Relaxed surfaces of YNi7O12 (Im-3)

Miller indices refer to the conventional cell with roughly a = 7.2 Å. A slab's termination, or an adsorbate's site, needn't be the most stable one. Unless it was free, the lattice is the bulk crystal's, which may come from another functional.

A (211) slab (28 Ni, 48 O and 4 Y atoms, net moment 28 μB), relaxed in r2SCAN with the first 32 atoms held:
80
Lattice="6.1904 0 0 0 10.1089 0 0 0 27.7041" pbc="T T F"
O 2.614 8.552 11.689
O 1.992 5.937 11.977
Ni 1.032 2.527 12.148
Ni 4.127 2.527 12.148
O 4.199 4.38 12.097
Ni 1.032 7.582 12.148
Ni 4.127 7.582 12.148
O 4.055 0.674 12.198
O 0.072 9.226 12.319
O 5.64 6.611 12.606
O 0.55 4.172 12.996
O 2.614 2.439 13.217
O 0.072 1.557 13.486
Y 2.063 0 13.607
Ni 5.159 0 13.607
Ni 2.063 5.054 13.607
Ni 5.159 5.054 13.607
O 4.055 8.552 13.727
O 1.513 7.67 13.996
O 3.576 5.937 14.218
O 4.677 3.498 14.607
O 4.055 0.883 14.895
O 0.072 9.435 15.015
Ni 0 2.527 15.066
Ni 3.095 2.527 15.066
O 6.119 5.729 15.116
Ni 0 7.582 15.066
Ni 3.095 7.582 15.066
O 2.135 4.172 15.237
O 1.513 1.557 15.525
O 2.614 9.226 15.914
O 4.677 7.494 16.136
O 2.022 1.291 7.703
O 5.876 8.706 7.839
Ni 0.87 10.063 8.047
Y 3.933 9.982 8.106
O 3.602 7.703 8.191
O 0.462 3.436 8.821
O 5.814 0.923 8.988
Ni 1.966 2.467 9.215
Ni 5.112 7.631 9.199
O 2.065 9.307 9.199
Ni 5.128 2.635 9.317
O 2.083 5.638 9.316
Ni 2.126 7.437 9.263
O 4.431 4.326 9.451
O 3.549 1.628 9.63
O 0.504 7.321 10.178
O 4.618 9.22 10.219
O 4.187 6.635 10.543
Y 0.166 5.009 10.602
Ni 3.184 5.048 10.646
Ni 3.03 0.014 10.732
Ni 6.085 0.076 10.72
O 2.057 3.52 10.759
O 1.46 0.962 11.148
O 5.641 2.497 11.145
Y 4.199 5.114 16.426
O 2.27 6.56 16.447
Ni 4.126 0.06 16.536
Ni 1.069 5.085 16.525
Ni 0.988 0.065 16.604
O 6.064 3.612 16.573
O 5.634 1.003 16.986
O 3.572 2.252 17.03
O 0.65 8.549 17.564
Ni 2.474 8.001 17.729
O 2.329 4.282 17.755
O 6.062 5.924 17.85
Ni 2.018 2.492 18.002
Ni 5.194 2.552 17.96
Ni 5.217 7.67 17.999
O 1.796 0.773 18.077
O 4.087 9.146 18.079
O 3.668 6.806 18.741
O 4.597 4.078 18.941
O 0.519 2.876 19.001
Ni 3.063 5.121 19.208
Ni 0.094 4.708 19.251
O 1.524 5.391 19.967

A (301) slab (35 Ni, 60 O and 5 Y atoms, net moment 35.1 μB), relaxed in r2SCAN with the first 37 atoms held:
100
Lattice="7.1481 0 0 3.574 11.3021 0 0 0 26.2586" pbc="T T F"
O 1.372 0.395 11.21
O 5.776 0.395 11.21
Ni 1.787 2.26 11.264
Ni 5.361 2.26 11.264
O 2.202 4.126 11.317
O 4.946 4.126 11.317
Ni 3.574 7.911 11.264
Ni 7.148 7.911 11.264
O 5.9 9.213 11.698
O 8.396 9.213 11.698
O 7.148 2.641 11.827
O 3.574 6.293 12.171
Ni 0 0 12.394
Y 3.574 0 12.394
Ni 1.787 5.651 12.394
Ni 5.361 5.651 12.394
O 7.148 5.009 12.617
O 3.574 8.662 12.96
O 2.326 2.089 13.09
O 4.822 2.089 13.09
Ni 3.574 3.391 13.524
Ni 7.148 3.391 13.524
O 5.776 7.176 13.47
O 8.52 7.176 13.47
Ni 5.361 9.042 13.524
Ni 8.935 9.042 13.524
O 4.946 10.907 13.578
O 9.35 10.907 13.578
O 2.326 4.693 13.958
O 4.822 4.693 13.958
O 7.148 9.422 14.088
O 7.148 1.773 14.431
Ni 1.787 1.13 14.654
Ni 5.361 1.13 14.654
Y 3.574 6.781 14.654
Ni 7.148 6.781 14.654
O 3.574 0.488 14.877
O 7.146 3.28 7.388
O 3.569 2.701 7.839
Ni 1.756 3.263 7.943
Ni 5.387 3.326 7.898
Y 3.62 9.252 8.154
Ni 7.203 9.45 8.243
O 8.726 8.456 8.426
O 7.162 6.143 8.5
O 5.655 8.504 8.527
O 9.478 11.038 8.464
O 4.879 11.137 8.517
O 2.188 4.881 8.918
O 4.994 4.888 8.934
Ni 8.893 6.685 8.94
Ni 7.112 1.059 8.97
Ni 3.791 1.214 8.969
Ni 5.444 6.697 8.961
O 5.675 2.156 9.371
O 3.591 7.168 9.414
O 1.112 2.434 9.529
O 7.201 10.685 9.695
Ni 3.58 4.533 10.112
Ni 5.375 10.206 10.128
Ni 8.971 10.174 10.136
Y 7.181 4.568 10.184
O 3.587 9.535 10.377
O 3.531 1.803 10.77
O 8.402 6.652 10.842
O 5.879 6.681 10.858
O 7.13 4.145 15.195
O 4.842 8.875 15.314
O 9.516 8.758 15.4
O 4.989 2.53 15.844
O 2.231 2.61 15.787
Ni 5.35 4.435 15.755
Ni 1.749 4.502 15.814
O 8.562 6.375 15.797
Ni 3.553 10.098 15.779
Ni 7.185 10.19 15.757
O 5.863 6.381 15.898
O 1.095 0.249 16.119
O 9.278 11.205 16.095
O 3.574 4.877 16.333
O 7.118 8.523 16.503
Ni 5.351 8.029 16.912
Ni 3.558 2.016 17.039
Ni 8.865 7.923 17.004
Y 7.128 2.279 17.146
O 3.587 7.264 17.057
O 7.066 11.04 17.375
O 8.208 4.336 17.514
O 5.675 4.424 17.661
Ni 4.352 5.762 17.697
O 4.623 9.521 17.702
Ni 7.035 5.703 17.875
Ni 5.243 11.221 17.889
Ni 8.928 11.165 17.974
O 2.108 1.671 18.141
O 9.151 9.408 18.147
O 4.967 1.621 18.162
O 8.27 6.857 18.325
O 5.624 6.838 18.395
O 7.096 0.43 18.456

A (100) slab (21 Ni, 36 O and 3 Y atoms, net moment 20.8 μB), relaxed in r2SCAN with the first 28 atoms held:
60
Lattice="7.1481 0 0 0 7.1481 0 0 0 26.0221" pbc="T T F"
O 1.372 3.574 11.224
O 5.776 3.574 11.224
O 0 1.248 11.348
O 0 5.9 11.348
Ni 1.787 1.787 11.763
Ni 5.361 1.787 11.763
Ni 1.787 5.361 11.763
Ni 5.361 5.361 11.763
O 3.574 2.326 12.178
O 3.574 4.822 12.178
O 2.202 0 12.302
O 4.946 0 12.302
Y 0 0 13.55
Ni 3.574 0 13.55
O 1.248 2.202 13.55
O 5.9 2.202 13.55
Ni 0 3.574 13.55
Ni 3.574 3.574 13.55
O 1.248 4.946 13.55
O 5.9 4.946 13.55
O 2.202 0 14.798
O 4.946 0 14.798
O 3.574 2.326 14.922
O 3.574 4.822 14.922
Ni 1.787 1.787 15.337
Ni 5.361 1.787 15.337
Ni 1.787 5.361 15.337
Ni 5.361 5.361 15.337
O 3.514 2.317 7.92
O 3.514 4.831 7.92
O 4.57 0 7.989
Ni 5.26 1.701 8.26
Ni 1.766 1.855 8.301
Ni 1.766 5.293 8.301
Ni 5.26 5.447 8.26
O 1.164 3.574 8.508
O 7.108 1.288 8.623
O 7.108 5.86 8.623
O 5.68 3.574 8.662
Y 3.638 3.574 9.932
Ni 7.087 3.574 9.89
Ni 0.005 0 9.955
Ni 3.594 0 9.967
O 2.288 1.293 9.977
O 2.288 5.855 9.977
O 4.793 1.401 10.077
O 4.793 5.747 10.077
O 5.763 3.574 15.746
O 0.003 1.326 15.886
O 0.003 5.822 15.886
O 1.537 3.574 16.099
Ni 0.823 0 16.841
Ni 3.539 0 17.007
O 4.703 1.428 17.025
Y 3.778 3.574 16.984
O 4.703 5.721 17.025
Ni 7.066 3.574 17.096
O 2.152 1.253 17.171
O 2.152 5.895 17.171
O 5.76 3.574 18.337

A (111) slab (35 Ni, 60 O and 5 Y atoms, net moment 38 μB), relaxed in r2SCAN with the first 36 atoms held:
100
Lattice="10.1089 0 0 5.0545 8.7546 0 0 0 25.6891" pbc="T T F"
O 10.991 3.529 11.226
O 7.67 6.226 11.226
O 11.666 7.754 11.226
O 5.729 1.51 11.705
O 3.498 3.038 11.705
O 5.937 4.206 11.705
O 9.435 1.408 11.849
Ni 2.527 1.459 11.777
Ni 7.582 1.459 11.777
Ni 5.054 5.836 11.777
Y 10.109 5.836 11.777
O 14.281 7.466 11.849
O 6.611 8.634 11.849
O 8.552 3.918 12.327
O 12.548 5.447 12.327
O 9.226 8.144 12.327
Ni 5.054 2.918 12.809
Ni 10.109 2.918 12.809
Ni 7.582 7.295 12.809
Ni 12.636 7.295 12.809
O 7.67 0.389 13.29
O 1.557 1.918 13.29
O 5.937 6.447 13.29
Y 0 0 13.84
Ni 5.054 0 13.84
Ni 2.527 4.377 13.84
Ni 7.582 4.377 13.84
O 10.783 4.428 13.769
O 8.552 5.957 13.769
O 10.991 7.124 13.769
O 4.172 1.63 13.912
O 6.611 2.798 13.912
O 4.38 4.327 13.912
O 9.226 2.307 14.391
O 13.607 6.837 14.391
O 7.494 8.365 14.391
Y 0 0 8.026
O 9.204 2.082 8.116
O 13.813 6.93 8.116
O 7.31 8.498 8.116
Ni 2.543 1.462 8.813
Ni 7.571 1.471 8.813
Ni 5.049 5.821 8.813
Ni 10.109 5.836 8.836
O 5.843 0.963 9.072
O 2.966 3.213 9.072
O 6.354 4.579 9.072
O 9.152 4.516 9.636
O 11.731 5.668 9.636
O 9.444 7.325 9.636
O 8.549 0.069 9.713
O 0.84 1.317 9.713
Ni 9.986 2.871 9.696
Ni 12.738 7.213 9.696
O 5.775 7.369 9.713
Ni 7.602 7.425 9.696
Y 5.054 2.918 9.91
O 3.451 0.834 10.313
O 7.661 2.572 10.313
O 4.051 5.349 10.313
Ni 5.096 0.02 10.68
Ni 2.524 4.331 10.68
Ni 7.543 4.403 10.68
Ni 0 0 10.827
Ni 2.541 1.432 14.856
Ni 7.598 1.485 14.856
Ni 5.024 5.838 14.856
Ni 10.109 5.836 14.911
O 5.953 0.672 15.301
O 2.66 3.263 15.301
O 6.55 4.82 15.301
O 8.576 0.071 15.92
O 0.828 1.292 15.92
Ni 10.058 2.909 15.945
O 9.192 4.522 15.881
O 11.706 5.7 15.881
Ni 7.599 7.345 15.945
O 9.429 7.287 15.881
Ni 12.67 7.256 15.945
O 5.759 7.391 15.92
Y 5.054 2.918 16.096
O 3.439 0.796 16.535
O 7.7 2.581 16.535
O 4.024 5.378 16.535
Ni 12.525 4.374 16.882
Ni 7.635 4.475 16.882
Ni 10.167 8.66 16.882
Ni 0 0 17.128
O 11.09 3.321 17.442
O 7.44 6.244 17.442
O 11.796 7.944 17.442
Ni 7.466 1.003 17.53
Ni 2.19 1.787 17.53
Ni 5.507 5.964 17.53
O 5.719 1.38 17.738
O 3.39 3.112 17.738
O 6.055 4.263 17.738
O 1.413 0.358 18.17
O 9.093 1.044 18.17
O 4.658 7.352 18.17

A (110) slab with CO2H added as an adsorbate (1 C, 1 H, 28 Ni, 50 O and 4 Y atoms, net moment 25.8 μB), relaxed in r2SCAN with the first 42 atoms held:
84
Lattice="6.1904 0 0 -2.0635 11.6728 0 0 0 25.4089" pbc="T T F"
O 4.688 4.891 6.467
O 0.257 2.607 6.633
O -0.692 8.158 6.873
O 3.46 2.499 7.118
O 2.596 6.196 7.181
O 0.454 0.221 7.345
Ni 5.144 1.457 7.318
Ni 3.141 4.312 7.319
Ni 0.982 7.293 7.27
Ni -1.191 9.926 7.315
Ni 1.882 1.472 7.356
Ni 0.027 4.264 7.378
Ni 4.403 6.533 7.465
O 3.877 0.174 8.002
O -0.061 5.962 8.193
Ni 1.714 10.048 8.156
O 1.554 4.036 8.35
O 3.478 9.829 8.396
O 1.475 8.288 8.848
O -0.026 10.282 8.837
O 5.615 2.264 9.053
O 4.011 4.562 9.065
O 1.868 1.369 9.246
O 3.972 7.198 9.185
Y 0 0 9.898
Ni 3.095 0 9.898
Ni 1.032 2.918 9.898
Ni 4.127 2.918 9.898
Ni -1.032 5.836 9.898
Y 2.063 5.836 9.898
Ni 0 8.755 9.898
Ni 3.095 8.755 9.898
O 0.072 4.428 10.572
O 2.135 10.264 10.572
O 4.199 1.288 10.78
O 2.614 3.529 10.78
O 0.072 7.124 10.78
O -1.513 9.366 10.78
O 0.55 1.918 11.454
O 4.055 5.716 11.454
O 2.614 7.754 11.454
O -0.072 11.552 11.454
O 3.636 11.296 12.26
Ni 2.053 1.453 12.373
Ni 5.178 1.453 12.414
Ni 3.1 4.384 12.44
Ni 1.065 7.306 12.426
Ni 4.158 7.296 12.377
O 4.663 3.295 12.463
Ni -0.012 4.356 12.459
O 1.518 5.435 12.465
Ni -0.989 10.24 12.471
Ni 2.118 10.272 12.472
O 0.603 9.19 12.63
O 3.554 0.937 13.282
O -0.519 6.761 13.28
O 2.065 3.008 13.357
O 4.287 8.869 13.358
O -0.146 1.594 14.138
O 3.625 5.225 14.144
O 2.009 7.487 14.142
O -0.19 4.212 14.339
O -0.637 10.941 14.307
O 2.179 10.3 14.386
Y 3.942 2.834 14.837
Y 0.02 8.541 14.844
Ni 3.028 0.067 14.934
Ni 2.021 5.764 14.903
Ni -0.983 5.851 14.927
Ni 3.23 8.701 14.944
Ni 1.014 2.889 14.957
Ni 5.966 0.001 15.052
O 2.151 1.551 15.634
O 4.407 7.394 15.616
O 2.134 4.118 15.703
O 4.483 0.724 15.836
O 0.524 6.391 15.752
O 3.952 10.102 16.291
O 0.173 2.85 16.699
O 5.221 3.381 16.828
O -0.112 9.654 16.892
C -1.235 10.112 17.13
O -1.463 10.679 18.301
H 3.814 11.003 18.308

A (110) slab (28 Ni, 48 O and 4 Y atoms, net moment 25.3 μB), relaxed in r2SCAN with the first 42 atoms held:
80
Lattice="6.1904 0 0 -2.0635 11.6728 0 0 0 25.4089" pbc="T T F"
O 4.688 4.891 6.467
O 0.257 2.607 6.633
O -0.692 8.158 6.873
O 3.46 2.499 7.118
O 2.596 6.196 7.181
O 0.454 0.221 7.345
Ni 5.144 1.457 7.318
Ni 3.141 4.312 7.319
Ni 0.982 7.293 7.27
Ni -1.191 9.926 7.315
Ni 1.882 1.472 7.356
Ni 0.027 4.264 7.378
Ni 4.403 6.533 7.465
O 3.877 0.174 8.002
O -0.061 5.962 8.193
Ni 1.714 10.048 8.156
O 1.554 4.036 8.35
O 3.478 9.829 8.396
O 1.475 8.288 8.848
O -0.026 10.282 8.837
O 5.615 2.264 9.053
O 4.011 4.562 9.065
O 1.868 1.369 9.246
O 3.972 7.198 9.185
Y 0 0 9.898
Ni 3.095 0 9.898
Ni 1.032 2.918 9.898
Ni 4.127 2.918 9.898
Ni -1.032 5.836 9.898
Y 2.063 5.836 9.898
Ni 0 8.755 9.898
Ni 3.095 8.755 9.898
O 0.072 4.428 10.572
O 2.135 10.264 10.572
O 4.199 1.288 10.78
O 2.614 3.529 10.78
O 0.072 7.124 10.78
O -1.513 9.366 10.78
O 0.55 1.918 11.454
O 4.055 5.716 11.454
O 2.614 7.754 11.454
O -0.072 11.552 11.454
Ni 2.055 1.473 12.381
Ni 5.188 1.477 12.428
Ni 3.092 4.414 12.443
Ni 1.053 7.338 12.434
Ni 4.124 7.289 12.403
Ni -1.022 10.249 12.432
O 3.586 11.304 12.366
O 4.669 3.312 12.496
Ni -0.014 4.38 12.466
O 1.492 5.482 12.452
O 0.549 9.171 12.536
Ni 2.063 10.236 12.472
O 3.582 1.007 13.297
O 2.058 3.058 13.328
O -0.52 6.897 13.325
O 4.173 8.903 13.31
O 3.595 5.491 14.018
O -0.087 1.662 14.169
O 1.923 7.598 14.221
O -0.549 11.06 14.179
O -0.195 4.29 14.353
O 1.921 10.157 14.401
Y -0.136 8.701 14.838
Ni 3.101 0.09 14.914
Y 4.022 2.811 14.857
Ni -1.012 5.934 14.917
Ni 2.003 5.877 14.903
Ni 3.165 8.799 14.946
Ni 1.076 2.96 14.952
Ni 4.053 11.65 15.005
O 2.239 1.614 15.609
O 2.235 4.202 15.634
O 4.331 7.473 15.625
O 4.569 0.644 15.793
O 0.475 6.44 15.781
O 4.186 9.994 15.825
O 0.285 2.914 16.708
O 5.295 3.339 16.846

A (110) slab with CO2H added as an adsorbate (1 C, 1 H, 28 Ni, 50 O and 4 Y atoms, net moment 24.4 μB), relaxed in r2SCAN with the first 42 atoms held:
84
Lattice="6.1904 0 0 -2.0635 11.6728 0 0 0 25.4089" pbc="T T F"
O 5.282 3.348 6.07
O 0.248 2.858 6.205
O 4.571 0.604 7.119
O 0.471 6.441 7.11
O 4.177 9.956 7.097
O 2.196 4.152 7.186
O 2.244 1.58 7.295
O 4.312 7.426 7.288
Ni 1.07 2.926 7.946
Ni 2.006 5.82 7.95
Ni 4.046 11.616 7.914
Ni 3.104 0.054 7.996
Y 4.007 2.823 8.048
Ni -1.007 5.894 7.981
Ni 3.153 8.758 7.972
Y -0.135 8.664 8.075
O 1.918 10.117 8.535
O -0.128 4.292 8.579
O 1.942 7.521 8.716
O -0.552 11.031 8.739
O -0.089 1.632 8.75
O 3.594 5.324 8.813
O 2.089 3.036 9.547
O 3.583 0.986 9.592
O -0.534 6.851 9.577
O 4.196 8.883 9.579
O 4.677 3.307 10.396
O 0.55 9.144 10.396
Ni 2.063 1.459 10.484
Ni 5.159 1.459 10.484
Ni 0 4.377 10.484
Ni 3.095 4.377 10.484
Ni 1.032 7.295 10.484
Ni 4.127 7.295 10.484
Ni -1.032 10.214 10.484
Ni 2.063 10.214 10.484
O 1.513 5.447 10.572
O 3.576 11.283 10.572
O 0.55 1.918 11.454
O 4.055 5.716 11.454
O 2.614 7.754 11.454
O -0.072 11.552 11.454
O 4.168 1.295 12.129
O 2.579 3.5 12.143
O 0.159 7.108 12.243
O -1.439 9.359 12.173
O 0.114 4.455 12.343
O 2.164 10.292 12.385
Ni 3.04 0.079 13.045
Y 6.151 0.069 13.046
Ni 1.013 2.941 13.043
Ni 4.114 2.922 12.977
Ni -1.001 5.825 13.001
Y 2.128 5.78 12.958
Ni 3.192 8.714 13.002
Ni 0.031 8.74 13.082
O 1.842 1.407 13.715
O 4.01 7.142 13.701
O 5.609 2.266 13.821
O 4.027 4.563 13.817
O 1.551 8.277 14.049
O 0.035 10.296 14.125
O 3.617 9.823 14.492
O 1.57 4.086 14.588
Ni 1.819 10.043 14.721
O 4.011 0.198 14.753
O -0.016 5.991 14.771
Ni 4.433 6.557 15.442
O 0.419 0.295 15.562
Ni 5.118 1.547 15.575
Ni 1.819 1.569 15.601
Ni 0.082 4.349 15.597
Ni 3.166 4.362 15.594
Ni 1.024 7.376 15.679
Ni -1.17 10.046 15.701
O 3.439 2.539 15.811
O 2.642 6.242 15.766
O -0.728 8.171 15.926
O 0.25 2.704 16.283
O 4.717 4.943 16.465
O 1.793 9.248 16.614
O -0.017 10.433 17.233
C 1.032 9.806 17.472
H 1.351 9.733 18.521

A (110) slab with CO2H added as an adsorbate (1 C, 1 H, 28 Ni, 50 O and 4 Y atoms, net moment 24.7 μB), relaxed in r2SCAN with the first 42 atoms held:
84
Lattice="6.1904 0 0 -2.0635 11.6728 0 0 0 25.4089" pbc="T T F"
O 5.282 3.348 6.07
O 0.248 2.858 6.205
O 4.571 0.604 7.119
O 0.471 6.441 7.11
O 4.177 9.956 7.097
O 2.196 4.152 7.186
O 2.244 1.58 7.295
O 4.312 7.426 7.288
Ni 1.07 2.926 7.946
Ni 2.006 5.82 7.95
Ni 4.046 11.616 7.914
Ni 3.104 0.054 7.996
Y 4.007 2.823 8.048
Ni -1.007 5.894 7.981
Ni 3.153 8.758 7.972
Y -0.135 8.664 8.075
O 1.918 10.117 8.535
O -0.128 4.292 8.579
O 1.942 7.521 8.716
O -0.552 11.031 8.739
O -0.089 1.632 8.75
O 3.594 5.324 8.813
O 2.089 3.036 9.547
O 3.583 0.986 9.592
O -0.534 6.851 9.577
O 4.196 8.883 9.579
O 4.677 3.307 10.396
O 0.55 9.144 10.396
Ni 2.063 1.459 10.484
Ni 5.159 1.459 10.484
Ni 0 4.377 10.484
Ni 3.095 4.377 10.484
Ni 1.032 7.295 10.484
Ni 4.127 7.295 10.484
Ni -1.032 10.214 10.484
Ni 2.063 10.214 10.484
O 1.513 5.447 10.572
O 3.576 11.283 10.572
O 0.55 1.918 11.454
O 4.055 5.716 11.454
O 2.614 7.754 11.454
O -0.072 11.552 11.454
O 4.165 1.283 12.155
O 2.57 3.484 12.158
O -1.443 9.364 12.197
O 0.116 4.46 12.342
O 0.161 7.114 12.264
O 2.163 10.27 12.351
Y 2.116 5.772 12.91
Y 6.157 0.04 13.007
Ni 3.045 0.061 13.039
Ni 1.005 2.942 13.047
Ni 4.091 2.907 13.029
Ni -1.017 5.836 12.999
Ni 3.176 8.721 13.022
Ni 0.035 8.751 13.11
O 1.816 1.4 13.708
O 3.966 7.15 13.707
O 5.626 2.255 13.805
O 4.003 4.588 13.795
O 1.553 8.317 14.113
O 0.053 10.307 14.131
O 3.589 9.821 14.537
O 1.512 4.098 14.571
Ni 1.811 10.066 14.739
O 3.974 0.192 14.807
O -0.094 5.982 14.752
O 3.489 2.543 15.449
O 0.469 0.272 15.508
Ni 1.985 1.383 15.538
Ni 5.162 1.536 15.538
Ni 3.116 4.367 15.548
Ni 4.39 6.569 15.45
Ni 0.015 4.332 15.586
Ni 0.989 7.299 15.63
Ni -1.151 10.057 15.702
O 2.594 6.232 15.802
O -0.71 8.184 15.894
O 0.173 2.721 16.278
O 4.66 4.919 16.448
O -0.018 10.423 17.237
O 2.363 1.004 17.351
C 0.274 11.506 17.807
H 0.574 11.419 18.862

A (110) slab with O2H added as an adsorbate (1 H, 28 Ni, 50 O and 4 Y atoms, net moment 26.5 μB), relaxed in r2SCAN with the first 42 atoms held:
83
Lattice="6.1904 0 0 -2.0635 11.6728 0 0 0 25.4089" pbc="T T F"
O 5.282 3.348 6.07
O 0.248 2.858 6.205
O 4.571 0.604 7.119
O 0.471 6.441 7.11
O 4.177 9.956 7.097
O 2.196 4.152 7.186
O 2.244 1.58 7.295
O 4.312 7.426 7.288
Ni 1.07 2.926 7.946
Ni 2.006 5.82 7.95
Ni 4.046 11.616 7.914
Ni 3.104 0.054 7.996
Y 4.007 2.823 8.048
Ni -1.007 5.894 7.981
Ni 3.153 8.758 7.972
Y -0.135 8.664 8.075
O 1.918 10.117 8.535
O -0.128 4.292 8.579
O 1.942 7.521 8.716
O -0.552 11.031 8.739
O -0.089 1.632 8.75
O 3.594 5.324 8.813
O 2.089 3.036 9.547
O 3.583 0.986 9.592
O -0.534 6.851 9.577
O 4.196 8.883 9.579
O 4.677 3.307 10.396
O 0.55 9.144 10.396
Ni 2.063 1.459 10.484
Ni 5.159 1.459 10.484
Ni 0 4.377 10.484
Ni 3.095 4.377 10.484
Ni 1.032 7.295 10.484
Ni 4.127 7.295 10.484
Ni -1.032 10.214 10.484
Ni 2.063 10.214 10.484
O 1.513 5.447 10.572
O 3.576 11.283 10.572
O 0.55 1.918 11.454
O 4.055 5.716 11.454
O 2.614 7.754 11.454
O -0.072 11.552 11.454
O 4.146 1.321 12.108
O 2.569 3.532 12.151
O -1.463 9.333 12.162
O 0.084 4.445 12.329
O 0.147 7.116 12.254
O 2.166 10.301 12.364
Y 2.109 5.786 12.94
Ni 3.075 0.086 13.01
Ni 1.002 2.931 13.001
Ni 4.108 2.931 12.978
Ni -1.018 5.819 13.033
Y 6.166 0.03 13.078
Ni 3.162 8.72 13.054
Ni 0.029 8.77 13.068
O 1.889 1.396 13.705
O 5.615 2.272 13.84
O 3.994 4.557 13.824
O 3.996 7.117 13.764
O 0 10.385 13.971
O 1.515 8.339 14.141
O 0.216 5.816 14.486
O 4.235 0.211 14.564
O 3.607 9.778 14.642
O 1.571 3.77 14.799
Ni 1.809 10.124 14.832
Ni 1.448 1.982 15.43
Ni 5.047 1.552 15.635
Ni 3.198 4.35 15.606
Ni 0.012 4.411 15.593
Ni 4.146 6.959 15.621
Ni 0.932 7.184 15.56
Ni -0.992 10.093 15.64
O 0.531 0.39 15.712
O 2.524 6.135 15.693
O 3.445 2.519 15.907
O -0.664 8.111 15.873
O 4.709 5.164 16.329
O 0.034 2.796 16.468
O 0.779 10.206 16.494
H 2.516 0.337 17.006
O 1.12 11.355 17.279

A (110) slab with O2H added as an adsorbate (1 H, 28 Ni, 50 O and 4 Y atoms, net moment 24.2 μB), relaxed in r2SCAN with the first 42 atoms held:
83
Lattice="6.1904 0 0 -2.0635 11.6728 0 0 0 25.4089" pbc="T T F"
O 4.688 4.891 6.467
O 0.257 2.607 6.633
O -0.692 8.158 6.873
O 3.46 2.499 7.118
O 2.596 6.196 7.181
O 0.454 0.221 7.345
Ni 5.144 1.457 7.318
Ni 3.141 4.312 7.319
Ni 0.982 7.293 7.27
Ni -1.191 9.926 7.315
Ni 1.882 1.472 7.356
Ni 0.027 4.264 7.378
Ni 4.403 6.533 7.465
O 3.877 0.174 8.002
O -0.061 5.962 8.193
Ni 1.714 10.048 8.156
O 1.554 4.036 8.35
O 3.478 9.829 8.396
O 1.475 8.288 8.848
O -0.026 10.282 8.837
O 5.615 2.264 9.053
O 4.011 4.562 9.065
O 1.868 1.369 9.246
O 3.972 7.198 9.185
Y 0 0 9.898
Ni 3.095 0 9.898
Ni 1.032 2.918 9.898
Ni 4.127 2.918 9.898
Ni -1.032 5.836 9.898
Y 2.063 5.836 9.898
Ni 0 8.755 9.898
Ni 3.095 8.755 9.898
O 0.072 4.428 10.572
O 2.135 10.264 10.572
O 4.199 1.288 10.78
O 2.614 3.529 10.78
O 0.072 7.124 10.78
O -1.513 9.366 10.78
O 0.55 1.918 11.454
O 4.055 5.716 11.454
O 2.614 7.754 11.454
O -0.072 11.552 11.454
O 3.629 11.314 12.242
Ni 2.051 1.475 12.377
Ni 5.187 1.469 12.42
Ni 3.078 4.415 12.435
Ni 4.099 7.28 12.444
Ni 1.031 7.363 12.437
Ni 2.127 10.255 12.43
O 4.659 3.302 12.478
Ni -0.032 4.374 12.463
O 1.463 5.493 12.474
Ni -1.001 10.229 12.467
O 0.59 9.197 12.627
O 3.573 1.022 13.311
O 2.033 3.059 13.315
O -0.531 6.925 13.347
O 4.115 8.88 13.381
O 3.568 5.524 13.975
O -0.1 1.622 14.155
O 1.882 7.592 14.162
O -0.552 10.999 14.209
O -0.238 4.266 14.344
O 2.207 10.35 14.268
Ni 3.093 0.059 14.916
Y 4.005 2.786 14.855
Ni 1.055 2.942 14.94
Ni 1.973 5.871 14.863
Ni 5.143 5.918 14.894
Ni 3.083 8.819 14.958
Ni 4.022 11.61 15.004
Y -0.12 8.662 15.053
O 2.218 1.595 15.605
O 2.222 4.195 15.597
O 4.272 7.448 15.639
O 4.562 0.643 15.838
O 0.438 6.384 15.763
O 4.142 9.994 15.883
O 1.846 8.777 16.415
O 0.274 2.907 16.703
O 5.282 3.323 16.842
O 1.335 10.067 16.76
H 2.138 10.628 16.891

A (110) slab with CH3 added as an adsorbate (1 C, 3 H, 28 Ni, 48 O and 4 Y atoms, net moment 25.6 μB), relaxed in r2SCAN with the first 42 atoms held:
84
Lattice="6.1904 0 0 -2.0635 11.6728 0 0 0 25.4089" pbc="T T F"
O 4.688 4.891 6.467
O 0.257 2.607 6.633
O -0.692 8.158 6.873
O 3.46 2.499 7.118
O 2.596 6.196 7.181
O 0.454 0.221 7.345
Ni 5.144 1.457 7.318
Ni 3.141 4.312 7.319
Ni 0.982 7.293 7.27
Ni -1.191 9.926 7.315
Ni 1.882 1.472 7.356
Ni 0.027 4.264 7.378
Ni 4.403 6.533 7.465
O 3.877 0.174 8.002
O -0.061 5.962 8.193
Ni 1.714 10.048 8.156
O 1.554 4.036 8.35
O 3.478 9.829 8.396
O 1.475 8.288 8.848
O -0.026 10.282 8.837
O 5.615 2.264 9.053
O 4.011 4.562 9.065
O 1.868 1.369 9.246
O 3.972 7.198 9.185
Y 0 0 9.898
Ni 3.095 0 9.898
Ni 1.032 2.918 9.898
Ni 4.127 2.918 9.898
Ni -1.032 5.836 9.898
Y 2.063 5.836 9.898
Ni 0 8.755 9.898
Ni 3.095 8.755 9.898
O 0.072 4.428 10.572
O 2.135 10.264 10.572
O 4.199 1.288 10.78
O 2.614 3.529 10.78
O 0.072 7.124 10.78
O -1.513 9.366 10.78
O 0.55 1.918 11.454
O 4.055 5.716 11.454
O 2.614 7.754 11.454
O -0.072 11.552 11.454
O 3.579 11.307 12.338
Ni 2.048 1.468 12.4
Ni 5.188 1.472 12.444
Ni 3.088 4.406 12.44
Ni 1.059 7.319 12.438
Ni 4.137 7.314 12.369
Ni -1.023 10.251 12.42
O 4.676 3.303 12.487
Ni -0.002 4.369 12.469
O 1.501 5.476 12.457
Ni 2.069 10.222 12.478
O 0.554 9.155 12.559
O 1.997 3.054 13.349
O -0.539 6.87 13.322
O 4.182 8.914 13.296
O 3.591 1.059 13.354
O -0.556 11.138 14.103
O -0.171 1.641 14.236
O 3.615 5.25 14.164
O 2.023 7.533 14.193
O -0.184 4.274 14.363
O 1.923 10.138 14.428
Y 3.947 2.95 14.804
Y -0.092 8.648 14.809
Ni 3.065 0.082 14.931
Ni 2.014 5.825 14.943
Ni -1.001 5.911 14.93
Ni 3.208 8.767 14.947
Ni 1.019 2.924 14.987
Ni 4.119 11.613 15.025
O 2.227 1.595 15.633
O 4.345 7.443 15.628
O 2.133 4.165 15.733
O 0.493 6.486 15.762
O 4.298 9.966 15.814
O 4.62 0.541 15.972
O 0.203 2.857 16.72
O 5.197 3.28 16.831
C 4.479 0.153 17.339
H 2.416 10.739 17.44
H 3.553 0.583 17.726
H 5.319 0.556 17.909
